Relaxed structures from a DFT study of one Ga atom on free-standing graphene with a single C vacancy whose 3 rim atoms are replaced by N

They can include metastable forms and reference structures, such as a clean host or a free molecule. Learned potentials proposed many of the starting structures, and made any amorphous part.

A slab (C68GaN3), relaxed in r2SCAN+rVV10:
72
Lattice="14.7285 0 0 -7.3642 12.7552 0 0 0 14" pbc="T T F"
C -1.229 7.795 6.039
C 1.226 7.795 6.047
C -0.002 8.504 6.03
C -0.001 9.922 6.034
C -1.227 10.631 6.05
C 4.91 0.001 6.137
C 7.363 0.002 6.103
C 7.363 1.418 6.145
C -2.458 5.669 6.108
C -0.001 5.677 6.093
C 2.455 5.67 6.11
C -1.231 6.379 6.071
C 1.227 6.379 6.075
C 3.682 6.377 6.119
C 11.043 6.377 6.112
C -3.684 7.794 6.091
C 3.681 7.794 6.107
C -2.456 8.502 6.054
C 2.453 8.502 6.071
C 9.818 8.502 6.141
C -2.45 9.917 6.064
C 2.447 9.917 6.085
C -3.673 10.624 6.13
C 1.224 10.631 6.063
C -1.228 12.048 6.084
C 1.225 12.048 6.098
C 9.815 0.001 6.161
C 4.896 1.416 6.188
C 9.83 1.416 6.208
C 6.128 2.126 6.168
C 8.597 2.126 6.178
C 3.673 3.534 6.2
C 6.134 3.543 6.182
C 8.592 3.542 6.188
C 11.053 3.534 6.213
C -1.227 3.558 6.209
C 1.224 3.558 6.202
C 4.904 4.247 6.175
C 9.821 4.246 6.182
C -0.002 4.265 6.165
C 2.455 4.254 6.162
C 7.363 4.252 6.183
C 12.271 4.254 6.17
C 4.909 5.669 6.154
C 7.363 5.671 6.184
C 9.817 5.669 6.152
C 6.138 6.384 6.175
C 8.587 6.384 6.172
C 6.14 7.806 6.199
C 8.586 7.806 6.191
C 4.907 8.502 6.158
C -4.898 9.916 6.173
C 4.895 9.915 6.195
C 3.67 10.624 6.156
C -3.672 12.038 6.172
C 3.669 12.038 6.2
C 3.651 2.109 6.255
C 11.075 2.109 6.276
C 7.363 8.538 6.254
C -6.097 10.653 6.341
C -4.91 12.708 6.341
C 2.417 1.396 6.365
C 12.309 1.396 6.387
C -1.188 2.151 6.371
C 1.185 2.151 6.361
C 7.363 9.963 6.363
C 6.094 10.653 6.355
C 4.907 12.708 6.366
N 0 1.529 6.53
N -6.041 11.991 6.506
N 6.039 11.99 6.524
Ga -7.357 12.747 7.97

A slab (C68N3, net moment 1 μB), relaxed in r2SCAN+rVV10:
71
Lattice="14.7285 0 0 -7.3642 12.7552 0 0 0 14" pbc="T T F"
N 6.062 12.014 6.815
C 7.363 8.552 6.947
C 7.364 9.977 6.917
C 6.097 10.681 6.898
C 4.926 12.7 6.936
C 7.363 0 7.017
C 4.893 1.411 7.033
C 7.362 1.417 7.015
C 9.83 1.412 6.999
C 12.315 1.393 6.999
C 3.639 2.102 7.049
C 6.125 2.122 7.021
C 8.598 2.123 7.004
C 11.082 2.105 6.998
C 3.667 3.533 7.032
C 6.131 3.542 7.013
C 8.592 3.542 6.998
C 11.056 3.535 6.996
C -1.224 3.558 7.008
C 1.219 3.555 7.031
C 4.899 4.246 7.015
C 9.824 4.247 6.992
C -2.454 4.254 6.987
C -0.002 4.265 7.017
C 2.45 4.253 7.018
C 7.361 4.253 6.998
C -2.456 5.67 6.982
C -0.001 5.679 7.001
C 2.454 5.67 7.003
C 4.907 5.67 6.998
C 7.362 5.674 6.984
C 9.818 5.67 6.982
C -3.683 6.377 6.979
C -1.228 6.38 6.988
C 1.227 6.38 6.999
C 3.68 6.378 6.998
C 6.137 6.389 6.982
C 8.589 6.389 6.976
C -3.681 7.793 6.979
C -1.226 7.794 6.99
C 1.227 7.795 6.998
C 3.68 7.795 6.993
C 6.138 7.812 6.964
C 8.589 7.812 6.964
C -4.905 8.504 6.97
C -2.452 8.501 6.988
C 0 8.503 6.998
C 2.452 8.502 6.996
C 4.906 8.507 6.978
C -4.891 9.916 6.977
C -2.443 9.913 6.999
C 0 9.919 7.006
C 2.445 9.915 6.995
C 4.894 9.922 6.965
C -3.668 10.621 6.999
C -1.224 10.627 7.009
C 1.224 10.628 7.008
C 3.669 10.624 6.979
C -6.093 10.676 6.96
N -6.067 12.006 6.994
C -3.669 12.032 7.02
C -1.225 12.045 7.018
C 1.225 12.046 7.014
C 3.67 12.035 6.988
C -4.928 12.693 7.034
C -2.453 12.75 7.027
C 2.452 12.753 7.009
C 2.406 1.388 7.079
C -1.172 2.138 7.062
C 1.162 2.133 7.099
N -0.009 1.497 7.185
